Relaxed surfaces of Zr2Ir3Si4 (Cmce)

Miller indices refer to the conventional cell with roughly a = 5.5 Å, b = 14.4 Å, c = 7.0 Å. A slab's termination, or an adsorbate's site, needn't be the most stable one. Unless it was free, the lattice is the bulk crystal's, which may come from another functional.

A (131) slab (24 Ir, 32 Si and 16 Zr atoms), relaxed in r2SCAN with the first 26 atoms held:
72
Lattice="8.8666 0 0 -3.766 9.6372 0 0 0 27.729" pbc="T T F"
Ir 7.317 1.882 11.64
Si 0.151 5.114 11.658
Zr 0.183 7.982 11.929
Ir -2.066 5.786 12.266
Ir 2.368 5.786 12.266
Zr 4.553 3.59 12.603
Ir 1.184 0.053 12.892
Si 4.584 6.458 12.874
Ir 5.617 0.436 13.239
Zr 1.216 3.01 13.244
Si 7.317 3.668 13.256
Si 3.264 1.08 13.677
Si 7.97 0.936 13.836
Si 2.232 7.743 13.893
Si -1.93 7.599 14.052
Si 2.884 5.012 14.473
Zr 0.119 5.669 14.485
Ir 4.584 8.243 14.49
Ir 0.151 8.626 14.837
Si 5.617 2.221 14.855
Zr 5.649 5.089 15.126
Ir -1.033 2.893 15.463
Ir 3.4 2.893 15.463
Zr 1.152 0.697 15.8
Si 1.184 3.565 16.071
Ir 2.884 6.797 16.089
Si -0.007 3.868 7.637
Si 4.341 4.252 7.609
Si 4.444 1.124 8.118
Zr 1.844 1.863 8.347
Ir 6.609 4.207 8.271
Ir 2.17 4.634 8.482
Si 3.551 8 8.635
Zr 7.206 1.309 8.818
Ir -3.26 8.912 9.115
Ir 1.434 8.761 9.277
Zr -0.963 6.345 9.408
Si -0.905 9.222 9.506
Ir 4.507 2.993 9.723
Ir 0.105 3.392 10.038
Si 1.885 6.522 9.953
Zr 4.649 5.899 10.088
Si 6.598 3.935 10.586
Si 0.517 1.047 10.708
Si 2.457 3.81 10.7
Si 5.221 0.909 10.865
Si -2.558 7.931 11.182
Ir 2.885 1.448 11.268
Zr 3.564 8.599 11.441
Zr 6.637 0.08 16.288
Si 3.893 0.749 16.547
Ir -1.55 7.231 16.461
Si 4.98 7.77 16.864
Si -1.122 4.869 17.029
Si 0.818 7.632 17.021
Si 3.604 4.744 17.143
Zr 5.553 2.781 17.641
Ir 1.23 5.287 17.691
Si -0.55 2.158 17.776
Ir 5.694 5.687 18.006
Si -1.527 9.094 18.223
Zr 2.297 2.335 18.321
Ir 5.001 9.555 18.452
Ir 0.829 9.404 18.614
Zr 2.996 7.37 18.911
Si 6.65 0.68 19.094
Ir -0.835 4.045 19.247
Zr -0.509 6.816 19.382
Ir 3.592 4.472 19.458
Si 5.757 7.555 19.611
Si 5.861 4.427 20.12
Si 1.342 4.812 20.092

A (111) slab (36 Ir, 48 Si and 24 Zr atoms), relaxed in r2SCAN with the first 40 atoms held:
108
Lattice="8.8666 0 0 3.4004 14.9266 0 0 0 27.4007" pbc="T T F"
Zr 2.185 0.844 11.646
Zr 4.981 5.374 11.628
Zr 3.885 8.308 11.646
Zr 6.682 12.837 11.628
Si 2.217 5.973 11.898
Si 3.917 13.436 11.898
Zr 8.318 5.623 12.455
Zr 10.019 13.087 12.455
Ir 2.217 3.668 12.594
Ir 3.917 11.131 12.594
Ir 6.65 3.173 12.743
Ir 8.35 10.636 12.743
Si 9.003 2.403 12.863
Si 10.703 9.867 12.863
Si 4.297 2.465 13.069
Si 5.997 9.929 13.069
Si 6.65 0.868 13.439
Si 8.35 8.331 13.439
Ir 0 0 13.7
Ir 4.433 0 13.7
Ir 1.7 7.463 13.7
Ir 6.134 7.463 13.7
Si 3.917 6.596 13.962
Si 5.617 14.059 13.962
Si 6.27 4.998 14.332
Si 7.97 12.461 14.332
Si 1.564 5.06 14.538
Si 3.264 12.523 14.538
Ir 3.917 4.29 14.658
Ir 5.617 11.754 14.658
Ir 8.35 3.796 14.807
Ir 10.05 11.259 14.807
Zr 2.248 1.84 14.945
Zr 3.949 9.303 14.945
Si 8.35 1.49 15.502
Si 10.05 8.954 15.502
Zr 5.585 2.09 15.773
Zr 8.382 6.619 15.755
Zr 7.286 9.553 15.773
Zr 10.082 14.082 15.755
Si 9.407 12.08 7.642
Zr 10.968 14.367 7.835
Zr 3.056 11.2 7.89
Si 7.993 4.31 8.106
Zr 6.715 11.655 8.489
Ir 7.353 2.105 8.582
Zr 5.085 4.251 8.581
Ir 9.181 9.867 8.601
Si 5.213 1.072 8.654
Si 7.153 8.547 8.665
Si 0.784 1.132 8.765
Si 2.452 8.554 8.775
Ir 4.814 9.404 8.818
Ir 2.986 1.921 8.91
Si 5.02 7.074 9.257
Ir 4.371 13.608 9.349
Si 6.547 14.512 9.329
Ir 8.769 13.615 9.508
Ir 7.161 6.08 9.554
Ir 2.847 6.255 9.626
Si 9.519 5.376 9.666
Si 11.042 12.787 9.974
Si 2.905 3.843 10.262
Si 4.663 11.255 10.303
Ir 9.44 3.015 10.396
Si 7.161 3.776 10.502
Ir 11.202 10.413 10.462
Si 8.854 11.267 10.47
Ir 5.1 2.505 10.654
Ir 6.78 9.972 10.661
Zr 9.392 8.041 10.763
Zr 7.702 0.6 10.853
Si 4.953 0.196 11.349
Si 6.645 7.658 11.322
Si 5.614 7.267 16.052
Si 7.322 14.732 16.079
Zr 2.865 6.864 16.548
Zr 4.576 14.349 16.637
Ir 5.466 4.959 16.747
Ir 7.187 12.418 16.74
Si 3.406 3.688 16.898
Si 5.114 11.123 16.931
Ir 2.765 11.977 16.938
Ir 1.126 4.448 17.005
Si 7.662 3.62 17.138
Si 9.304 11.135 17.098
Si 2.925 9.603 17.427
Si 1.048 2.088 17.735
Ir 7.72 1.208 17.774
Ir 3.405 1.384 17.847
Ir 5.198 8.775 17.893
Si 5.546 0.389 18.143
Si 7.42 7.878 18.071
Ir 9.597 8.782 18.052
Ir 7.581 5.542 18.491
Si 9.782 6.332 18.636
Ir 9.153 12.986 18.583
Si 11.515 13.836 18.625
Si 5.354 6.392 18.747
Si 6.814 13.843 18.736
Zr 5.481 3.212 18.819
Ir 3.214 5.358 18.819
Ir 4.786 12.523 18.8
Zr 7.253 10.735 18.912
Si 2.574 3.154 19.294
Zr 10.912 11.19 19.511
Zr 2.999 8.023 19.566
Si 4.56 10.31 19.758

A (113) slab (30 Ir, 40 Si and 20 Zr atoms), relaxed in r2SCAN with the first 32 atoms held:
90
Lattice="7.6545 0 0 1.7462 16.8793 0 0 0 25.302" pbc="T T F"
Zr 5.361 2.165 10.751
Si 7.074 9.342 10.755
Ir 1.617 5.303 11.027
Si 2.374 0.759 11.071
Ir 6.799 13.911 11.104
Zr 5.024 11.52 11.165
Si 9.047 14.698 11.46
Si 6.039 6.851 11.728
Zr 2.407 10.028 12.023
Si 3.311 3.91 12.117
Ir 8.287 7.637 12.084
Ir 5.815 16.246 12.161
Zr 0.324 2.505 12.437
Si 8.012 12.207 12.433
Si 6.316 0.153 12.517
Ir 5.685 4.669 12.651
Ir 2.731 13.109 12.651
Si 5.054 9.185 12.785
Zr 3.392 6.834 12.865
Si 5.104 14.011 12.869
Ir 7.302 9.972 13.141
Ir 3.084 1.701 13.218
Si 8.059 5.429 13.185
Zr 3.055 16.19 13.279
Si 5.331 2.488 13.574
Si 4.069 11.52 13.842
Zr 8.092 14.698 14.137
Si 1.342 8.579 14.231
Ir 6.317 12.307 14.198
Ir 2.099 4.036 14.275
Si 6.042 16.876 14.547
Zr 6.009 7.174 14.551
Si 4.191 14.486 7.61
Zr 6.285 0.643 7.954
Si 4.594 7.717 8.035
Ir 6.469 15.151 8.045
Si 1.603 11.298 8.062
Si 4.294 2.772 8.273
Zr 6.063 10.021 8.328
Si 3.093 16.565 8.328
Ir 2.392 6.64 8.367
Ir 6.482 3.665 8.504
Ir 3.867 12.285 8.496
Si 1.222 4.583 8.653
Zr 8.993 14.239 8.669
Ir 3.627 0.594 8.931
Si 6.154 12.977 8.923
Si 3.467 9.882 8.983
Zr 7.168 6.904 9.134
Ir 1.161 9.199 9.111
Si 0.331 2.278 9.646
Zr 4.358 5.405 9.833
Ir 2.587 2.988 9.963
Ir 7.817 11.595 10.014
Si 7.05 16.133 10.081
Si 2.39 7.572 10.436
Si 2.448 12.308 10.39
Zr 4.024 14.765 10.377
Ir 0.046 0.017 10.48
Ir 4.686 8.444 10.53
Si 7 4.552 10.634
Si 4.37 4.787 14.668
Ir 6.684 0.894 14.772
Ir 3.669 9.322 14.822
Si 1.326 1.767 14.866
Zr 1.437 11.453 14.925
Si 3.014 13.91 14.912
Si 6.067 10.085 15.221
Ir 1.129 6.351 15.339
Ir 5.3 14.623 15.288
Zr 7.012 3.933 15.469
Si 3.385 7.061 15.656
Ir 2.554 0.139 16.191
Zr 4.202 2.435 16.168
Si 1.995 16.336 16.319
Ir 7.743 8.745 16.371
Si 6.962 13.241 16.379
Si 2.493 4.756 16.649
Zr 4.123 11.979 16.633
Ir 4.889 5.674 16.798
Ir 1.595 13.933 16.806
Ir 1.323 2.699 16.935
Si 7.077 6.567 17.029
Si 2.368 9.653 16.974
Zr 7.053 16.197 16.974
Si 3.859 14.92 17.24
Si 6.776 1.621 17.267
Zr 5.085 8.696 17.348
Ir 6.647 11.067 17.257
Si 1.271 11.732 17.692

A (001) slab (24 Ir, 32 Si and 16 Zr atoms), relaxed in r2SCAN with the first 26 atoms held:
72
Lattice="5.4909 0 0 0 14.2904 0 0 0 28.9236" pbc="T T F"
Si 1.373 0.906 12.721
Si 4.118 0.906 12.721
Ir 1.373 3.314 12.721
Ir 4.118 3.314 12.721
Si 1.373 8.051 12.721
Si 4.118 8.051 12.721
Ir 1.373 10.46 12.721
Ir 4.118 10.46 12.721
Zr 2.745 5.743 13.764
Zr 0 12.888 13.764
Si 0 4.602 14.289
Si 2.745 11.748 14.289
Ir 2.745 0 14.462
Ir 0 7.145 14.462
Si 2.745 2.543 14.635
Si 0 9.688 14.635
Zr 0 1.402 15.16
Zr 2.745 8.547 15.16
Ir 1.373 3.831 16.202
Ir 4.118 3.831 16.202
Si 1.373 6.239 16.202
Si 4.118 6.239 16.202
Ir 1.373 10.976 16.202
Ir 4.118 10.976 16.202
Si 1.373 13.384 16.202
Si 4.118 13.384 16.202
Ir 2.745 0.587 7.756
Si 2.745 2.853 7.839
Si 0 9.886 7.833
Zr 0 1.444 8.369
Zr 2.745 8.597 8.359
Si 1.271 6.357 9.094
Si 4.22 6.357 9.094
Si 1.505 13.361 9.15
Si 3.986 13.361 9.15
Ir 1.32 3.917 9.361
Ir 4.171 3.917 9.361
Ir 1.407 10.947 9.384
Ir 4.084 10.947 9.384
Zr 2.745 1.596 10.385
Zr 0 8.642 10.38
Si 0 2.553 10.859
Si 2.745 9.627 10.898
Ir 0 14.288 10.873
Ir 2.745 7.105 10.982
Si 2.745 4.655 11.152
Si 0 11.812 11.151
Zr 0 5.779 11.63
Zr 2.745 12.932 11.677
Zr 0 8.504 17.246
Zr 2.745 1.366 17.294
Si 0 2.491 17.772
Si 2.745 9.624 17.772
Ir 0 0.041 17.941
Si 0 11.808 18.026
Si 2.745 4.592 18.064
Ir 2.745 7.148 18.05
Zr 0 5.55 18.538
Zr 2.745 12.793 18.543
Ir 1.339 10.489 19.539
Ir 4.152 10.489 19.539
Ir 1.426 3.229 19.563
Ir 4.065 3.229 19.563
Si 1.475 0.788 19.829
Si 4.016 0.788 19.829
Si 1.241 8.074 19.774
Si 4.25 8.074 19.774
Zr 2.745 5.701 20.555
Zr 0 12.839 20.565
Si 0 4.293 21.084
Si 2.745 11.55 21.091
Ir 0 6.558 21.168

A (111) slab (18 Ir, 24 Si and 12 Zr atoms), relaxed in r2SCAN with the first 21 atoms held:
54
Lattice="7.6545 0 0 -1.9695 8.6451 0 0 0 27.1299" pbc="T T F"
Si 6.316 4.772 11.375
Zr 6.346 1.943 11.646
Zr 1.309 3.663 11.628
Si 1.338 0.835 11.898
Zr 0.324 6.862 12.455
Ir 3.586 1.347 12.594
Ir 3.084 5.779 12.743
Si 3.311 8.244 12.863
Si 4.296 3.642 13.069
Si 5.331 6.291 13.439
Ir 0 0 13.7
Ir -0.985 4.323 13.7
Si 0.354 2.354 13.962
Si 1.389 5.003 14.332
Si 2.374 0.401 14.538
Ir 2.601 2.866 14.658
Ir 2.099 7.298 14.807
Zr 5.361 1.784 14.945
Si 4.347 7.811 15.502
Zr 4.376 4.982 15.773
Zr -0.661 6.702 15.755
Si 1.426 6.519 7.648
Zr 3.639 0.532 7.881
Zr -1.196 7.49 7.863
Zr 2.388 4.002 8.493
Ir 3.735 6.825 8.527
Si 5.341 4.968 8.63
Si 6.384 0.577 8.751
Ir 5.052 2.574 8.854
Ir 1.05 1.261 9.34
Si -0.331 3.194 9.35
Ir 0.047 5.567 9.528
Si 0.357 7.952 9.98
Si 3.266 2.069 10.313
Ir 2.65 8.599 10.428
Si 2.344 6.154 10.456
Ir 4.059 4.432 10.641
Zr 5.322 7.375 10.845
Si -0.674 3.869 16.052
Zr 0.29 1.295 16.605
Ir 1.603 4.305 16.733
Si 3.292 2.526 16.898
Ir 3.076 0.106 16.971
Si 2.415 6.705 17.167
Si 5.369 0.601 17.74
Ir 5.538 3.063 17.832
Ir 4.765 7.305 17.774
Si 6.002 5.344 18.077
Ir 0.483 6.218 18.481
Si -0.697 8.298 18.617
Ir 1.828 2.022 18.728
Si 0.215 3.748 18.736
Zr 3.263 4.676 18.834
Si 4.054 1.894 19.342

A (010) slab (24 Ir, 32 Si and 16 Zr atoms), relaxed in r2SCAN with the first 32 atoms held:
72
Lattice="5.4909 0 0 0 13.9236 0 0 0 29.2904" pbc="T T F"
Ir 1.373 5.221 12.216
Ir 4.118 5.221 12.216
Ir 1.373 12.183 12.216
Ir 4.118 12.183 12.216
Ir 1.373 1.74 12.733
Ir 4.118 1.74 12.733
Ir 1.373 8.702 12.733
Ir 4.118 8.702 12.733
Si 0 3.654 13.504
Si 2.745 6.789 13.504
Si 0 10.616 13.504
Si 2.745 13.75 13.504
Zr 2.745 4.179 14.645
Zr 0 6.264 14.645
Zr 2.745 11.141 14.645
Zr 0 13.225 14.645
Si 1.373 1.74 15.141
Si 4.118 1.74 15.141
Si 1.373 8.702 15.141
Si 4.118 8.702 15.141
Ir 2.745 0 16.047
Ir 0 3.481 16.047
Ir 2.745 6.962 16.047
Ir 0 10.443 16.047
Si 1.373 5.221 16.953
Si 4.118 5.221 16.953
Si 1.373 12.183 16.953
Si 4.118 12.183 16.953
Zr 0 0.698 17.449
Zr 2.745 2.783 17.449
Zr 0 7.66 17.449
Zr 2.745 9.745 17.449
Zr 0 11.218 7.71
Zr 2.745 13.148 7.71
Si 1.571 1.613 8.072
Si 3.92 1.613 8.072
Si 1.174 8.83 8.072
Si 4.317 8.83 8.072
Ir 0 0.054 8.786
Ir 2.745 10.388 8.786
Ir 2.745 3.344 9.134
Ir 0 7.099 9.134
Si 1.373 5.221 9.737
Si 4.118 5.221 9.737
Si 1.373 12.183 9.813
Si 4.118 12.183 9.813
Zr 0 2.858 10.307
Zr 2.745 7.585 10.307
Zr 2.745 0.567 10.475
Zr 0 9.876 10.475
Si 0 0.194 11.406
Si 2.745 10.249 11.406
Si 2.745 3.324 11.512
Si 0 7.119 11.512
Si 0 3.349 18.487
Si 2.745 7.094 18.487
Si 2.745 0.199 18.695
Si 0 10.244 18.695
Ir 1.373 5.221 19.33
Ir 4.118 5.221 19.33
Ir 1.373 12.183 19.316
Ir 4.118 12.183 19.316
Ir 1.376 1.961 19.853
Ir 4.115 1.961 19.853
Ir 1.37 8.482 19.853
Ir 4.121 8.482 19.853
Si 0 0.024 20.312
Si 2.745 10.418 20.312
Si 2.745 3.675 20.954
Si 0 6.768 20.954
Zr 0 3.938 21.39
Zr 2.745 6.505 21.39

A (043) slab (36 Ir, 48 Si and 24 Zr atoms), relaxed in r2SCAN with the first 42 atoms held:
108
Lattice="5.4909 0 0 -2.7455 25.5608 0 0 0 27.9092" pbc="T T F"
Zr 2.745 14.981 11.761
Si 0 13.738 11.942
Ir 1.373 3.728 12.012
Ir 4.118 3.728 12.012
Si 2.745 19.899 12.091
Ir 0 0 12.358
Si 0 5.661 12.625
Ir -1.373 21.833 12.704
Ir 1.373 21.833 12.704
Si 2.745 11.822 12.774
Zr 0 10.58 12.955
Zr 0 19.229 13.153
Si 1.373 1.708 13.324
Si 4.118 1.708 13.324
Si 1.373 8.076 13.338
Si 4.118 8.076 13.338
Ir 2.745 17.673 13.331
Zr 0 16.117 13.509
Zr 0 24.765 13.707
Si 2.745 23.523 13.889
Si 2.745 4.123 14.037
Ir -1.373 13.512 13.958
Ir 1.373 13.512 13.958
Ir 2.745 9.784 14.304
Si 2.745 15.446 14.571
Ir 1.373 6.057 14.65
Ir 4.118 6.057 14.65
Si 0 21.607 14.72
Zr 2.745 20.364 14.901
Zr 0 3.452 15.099
Ir 2.745 1.896 15.277
Si 1.373 11.492 15.27
Si 4.118 11.492 15.27
Si -1.373 17.861 15.284
Si 1.373 17.861 15.284
Zr 0 0.34 15.455
Zr 0 8.989 15.653
Si 2.745 7.746 15.835
Ir -1.373 23.296 15.904
Ir 1.373 23.296 15.904
Si 0 13.907 15.984
Ir 0 19.569 16.25
Si 1.176 4.142 7.592
Si 4.315 4.142 7.592
Si 2.745 0.249 8.307
Ir 2.745 5.665 8.596
Ir 1.336 2.08 8.832
Ir 4.155 2.08 8.832
Si 0 17.812 9.054
Zr 2.745 16.779 9.177
Zr 2.745 25.187 9.328
Si 1.577 14.068 9.407
Si 3.914 14.068 9.407
Ir 0 23.722 9.42
Si 1.603 7.572 9.498
Si 3.888 7.572 9.498
Zr 0 5.203 9.85
Si 2.745 3.76 9.976
Zr 2.745 21.948 9.992
Ir -1.38 19.433 10.148
Ir 1.38 19.433 10.148
Si 0 10.338 10.235
Ir 0 15.646 10.343
Si 0 21.416 10.422
Si 0 2.035 10.834
Ir 1.403 12.098 10.834
Ir 4.088 12.098 10.834
Zr 2.745 0.935 11.04
Ir 0 8.061 11.186
Zr 2.745 9.46 11.231
Si -1.324 17.41 11.407
Si 1.324 17.41 11.407
Si -1.297 23.859 11.383
Si 1.297 23.859 11.383
Zr 2.745 6.256 11.758
Si 0 25.262 16.467
Ir -1.388 15.872 16.636
Ir 1.388 15.872 16.636
Si 0 5.985 16.732
Zr 2.745 4.618 16.78
Zr 2.745 13.325 16.834
Si 1.313 2.184 17.188
Si 4.178 2.184 17.188
Si -1.448 21.266 17.233
Si 1.448 21.266 17.233
Zr 2.745 10.184 17.326
Ir 0 11.784 17.321
Zr 2.745 18.623 17.545
Si 0 17.571 17.646
Ir 1.403 7.675 17.841
Ir 4.088 7.675 17.841
Ir 0 3.988 18.242
Si 0 9.551 18.321
Si 2.745 23.662 18.264
Ir 1.375 0.113 18.413
Ir 4.116 0.113 18.413
Zr 0 14.381 18.633
Zr 0 23.175 18.603
Si 2.745 15.46 18.769
Si 1.568 5.588 19.123
Si 3.923 5.588 19.123
Ir 2.745 21.239 19.202
Zr 0 19.876 19.271
Zr 2.745 2.795 19.392
Si 0 1.764 19.494
Ir -1.362 17.3 19.519
Ir 1.362 17.3 19.519
Si 2.745 19.116 20.282

A (061) slab (30 Ir, 40 Si and 20 Zr atoms), relaxed in r2SCAN with the first 33 atoms held:
90
Lattice="5.4909 0 0 -2.7455 22.0738 0 0 0 26.1713" pbc="T T F"
Si 2.745 21.415 11.089
Si 1.373 4.647 11.174
Si 4.118 4.647 11.174
Ir -1.373 19.354 11.199
Ir 1.373 19.354 11.199
Zr 2.745 12.967 11.581
Si 2.745 17.454 11.911
Ir 2.745 9.88 12.007
Si 2.745 2.306 12.103
Zr 2.745 6.794 12.433
Ir 1.373 0.407 12.815
Ir 4.118 0.407 12.815
Si -1.373 15.114 12.84
Si 1.373 15.114 12.84
Si 0 20.42 12.925
Zr 0 8.766 13.107
Ir 0 13.174 13.134
Zr 0 17.582 13.16
Si 0 5.928 13.342
Si -1.373 11.234 13.428
Si 1.373 11.234 13.428
Ir 1.373 3.867 13.453
Ir 4.118 3.867 13.453
Zr 2.745 19.554 13.835
Si 0 1.968 14.164
Ir 2.745 16.467 14.261
Si 2.745 8.893 14.357
Zr 2.745 13.381 14.686
Ir 1.373 6.994 15.068
Ir 4.118 6.994 15.068
Si -1.373 21.701 15.093
Si 1.373 21.701 15.093
Si 2.745 4.933 15.179
Ir 0 18.204 7.791
Si 0 11.179 8.032
Zr 0 15.619 8.125
Si 1.164 2.047 8.44
Si 4.326 2.047 8.44
Ir 1.411 9.24 8.422
Ir 4.08 9.24 8.422
Si 0 7.253 8.465
Si 2.745 14.865 8.594
Zr 2.745 17.724 8.716
Zr 0 4.516 8.814
Si -1.258 20.141 8.792
Si 1.258 20.141 8.792
Ir 0 0.013 8.857
Ir -1.359 12.913 9.059
Ir 1.359 12.913 9.059
Zr 2.745 6.386 9.337
Si 2.745 10.963 9.516
Ir 2.745 3.267 9.656
Si 0 17.73 10.026
Zr 2.745 0.144 10.134
Si 1.397 8.512 10.598
Si 4.093 8.512 10.598
Ir -1.404 15.809 10.56
Ir 1.404 15.809 10.56
Si 0 13.833 10.764
Ir 0 6.646 11.013
Zr 0 10.975 10.962
Zr 0 2.268 11.061
Zr 2.745 2.003 15.21
Zr 0 15.36 15.339
Ir 0 19.696 15.258
Si 0 12.53 15.478
Ir 1.409 10.556 15.692
Ir 4.082 10.556 15.692
Si -1.397 17.829 15.67
Si 1.397 17.829 15.67
Zr 0 4.126 16.146
Si 0 8.622 16.386
Ir 0 1.003 16.605
Si 2.745 15.356 16.737
Zr 2.745 19.941 16.94
Ir -1.38 13.332 17.22
Ir 1.38 13.332 17.22
Zr 2.745 8.508 17.307
Ir 2.745 4.23 17.396
Si 1.261 6.197 17.486
Si 4.23 6.197 17.486
Zr 0 21.807 17.454
Si 1.581 2.204 17.83
Si 3.91 2.204 17.83
Si 2.745 11.377 17.815
Ir -1.407 17.068 17.835
Ir 1.407 17.068 17.835
Si 0 19.072 17.811
Zr 0 10.958 18.039
Si 0 15.092 18.197
